Relaxed point defects in Rb2TeCl6 (Fm-3m)

Each is one defect in a periodic cell, named by the atoms that it adds and removes. Nearby atoms may have rearranged, and its site needn't be the most stable one. Unless it was free, the lattice is the bulk crystal's, which may come from another functional.

One interstitial H atom (Cl36HRb12Te6, charge +1), loosely relaxed in r2SCAN+rVV10:
55
Lattice="10.1472 -5.0736 5.0736 10.1472 5.0736 -5.0736 5.0736 10.1472 5.0736" pbc="T T T"
Te 10.074 5.069 -5.002
Rb 7.597 2.477 -2.466
Cl 10.192 5.064 -2.488
Rb 12.615 7.794 -2.485
Cl 17.662 5.09 -0.101
Cl 10.119 2.504 0.014
Cl 5.114 2.577 -0.02
Cl 7.625 5.107 -0.036
Te 15.132 5.071 0.049
Cl 10.146 7.637 0.004
Cl 15.128 7.591 0.022
Cl 12.669 10.196 -0.037
Cl 7.567 -0.019 0.064
Cl 17.826 -0.019 0.108
Cl 15.187 2.537 0.057
Cl 15.183 12.696 0.064
Cl 12.628 5.037 0.18
H 3.735 0.012 1.102
Cl 4.791 0.009 2.277
Cl 15.264 5.087 2.44
Rb 12.695 -2.48 2.496
Cl 15.228 0.03 2.516
Rb 7.607 2.581 2.53
Cl 5.103 5.095 2.536
Cl 10.066 5.055 2.546
Cl 20.226 5.123 2.514
Rb 7.616 7.568 2.497
Rb 17.784 7.654 2.541
Cl 15.147 10.113 2.547
Cl 10.175 10.171 2.526
Cl 10.13 -0.059 2.561
Rb 12.606 2.454 2.565
Rb 17.781 2.578 2.611
Rb 12.6 7.653 2.556
Cl 20.374 10.139 2.565
Rb 17.693 12.499 2.62
Cl 15.22 2.586 5.042
Cl 12.683 5.031 4.992
Cl 10.149 7.581 5.046
Cl 7.841 10.175 5.003
Cl 10.058 -2.547 5.126
Cl 12.68 -0.018 5.069
Te 15.238 0.034 5.055
Cl 10.118 2.504 5.077
Te 10.14 5.041 5.072
Cl 7.589 5.056 5.136
Cl 17.723 5.118 5.105
Te 20.277 5.118 5.068
Cl 15.168 7.56 5.073
Cl 20.312 7.655 5.075
Te 15.178 10.104 5.094
Cl 17.733 10.099 5.071
Rb 12.681 2.497 7.548
Rb 12.675 7.59 7.555
Cl 15.157 5.071 7.681

One interstitial H atom (Cl36HRb12Te6, charge -1), loosely relaxed in r2SCAN+rVV10:
55
Lattice="10.1472 -5.0736 5.0736 10.1472 5.0736 -5.0736 5.0736 10.1472 5.0736" pbc="T T T"
Cl 10.149 5.066 -2.543
Rb 12.677 7.618 -2.543
Rb 12.589 2.65 -2.364
Cl 7.61 5.047 -0.101
Te 10.183 0.037 0.03
Cl 7.659 0.198 -0.013
Cl 5.051 2.508 0.021
Te 5.066 5.047 -0.014
Te 15.179 5.042 0.042
Cl 17.706 5.119 -0.032
Cl 10.172 7.65 -0.037
Cl 14.957 7.559 0.008
Cl 12.697 10.219 -0.029
Cl 15.323 12.655 -0.025
Cl 12.706 0.014 0.103
Cl 15.254 2.507 0.092
Cl 10.214 2.596 0.121
Cl 12.616 4.983 0.142
Rb 7.494 7.748 2.392
Rb 12.69 -2.508 2.517
Cl 15.198 -0.045 2.514
Rb 7.738 2.456 2.538
Rb 17.747 2.531 2.512
Cl 5.107 5.073 2.512
Cl 20.305 5.062 2.503
Cl 9.752 5.418 2.544
Rb 17.865 7.545 2.534
Cl 10.149 10.197 2.503
Cl 19.944 10.446 2.543
Rb 12.693 12.689 2.519
Cl 10.134 -0.085 2.563
Cl 4.978 -0.03 2.564
Cl 15.285 5.073 2.57
Rb 12.732 7.47 2.594
Cl 15.28 10.248 2.557
Rb 12.545 2.678 2.784
Cl 15.229 2.522 5.035
Te 20.325 5.111 5.035
Cl 15.215 7.655 5.038
Cl 20.306 7.66 4.986
Te 5.1 10.119 5.046
Cl 22.845 10.092 5.011
Cl 10.15 -2.557 5.065
Cl 12.683 -0.036 5.086
Cl 10.166 2.525 5.054
Cl 7.381 4.374 5.066
Cl 12.683 5.09 5.073
Cl 17.76 5.104 5.051
Te 9.69 5.479 5.084
H 8.459 6.656 5.09
Cl 10.722 7.844 5.056
Cl 7.641 10.111 5.053
Rb 12.498 2.713 7.359
Cl 15.248 5.102 7.593
Rb 12.715 7.502 7.573

One interstitial H atom (Cl36HRb12Te6, atomic moments summing to 0.7 μB), loosely relaxed in r2SCAN+rVV10:
55
Lattice="10.1472 -5.0736 5.0736 10.1472 5.0736 -5.0736 5.0736 10.1472 5.0736" pbc="T T T"
Cl 10.495 5.06 -2.596
Rb 7.677 2.515 -2.497
Rb 12.575 7.783 -2.454
Cl 5.094 2.571 -0.179
Cl 7.634 5.11 -0.157
Cl 17.77 5.077 -0.128
Cl 12.711 10.184 -0.125
Cl 15.217 2.52 -0.018
Cl 10.126 2.553 -0.016
Te 15.221 5.073 -0.038
Cl 10.172 7.604 0.047
Cl 15.2 7.61 -0.036
Cl 15.193 12.681 -0.027
Te 10.1 0.006 0.089
Cl 12.691 5.054 0.147
Te 10.174 10.149 0.102
Cl 7.565 0.026 0.294
Cl 17.803 0.027 0.308
H 3.65 0.01 0.764
Cl 4.3 0.02 1.922
Rb 12.703 -2.335 2.486
Cl 15.117 0.172 2.526
Cl 5.188 4.963 2.526
Rb 7.638 7.41 2.482
Rb 7.529 -2.521 2.586
Cl 10.285 0.113 2.6
Rb 7.632 2.558 2.604
Rb 12.754 2.635 2.553
Rb 17.68 2.688 2.591
Cl 10.052 4.974 2.565
Cl 20.122 5.103 2.606
Rb 12.779 7.473 2.561
Rb 17.662 7.549 2.57
Cl 10.504 10.071 2.587
Cl 15.04 10.077 2.6
Cl 20.387 10.14 2.589
Rb 17.668 12.494 2.628
Cl 15.341 5.11 2.798
Cl 7.603 10.146 4.327
Cl 10.13 -2.53 5.039
Cl 12.639 5.018 5.003
Cl 10.162 7.558 5.017
Cl 17.721 10.107 5.002
Te 15.234 0.029 5.059
Te 10.123 5.022 5.113
Cl 12.687 0.015 5.179
Cl 10.109 2.493 5.172
Cl 15.227 2.554 5.202
Cl 7.564 5.048 5.208
Cl 15.16 7.625 5.245
Cl 20.329 7.63 5.18
Cl 17.793 5.087 5.421
Rb 12.601 2.474 7.618
Cl 14.781 5.07 7.617
Te 15.174 5.078 10.098
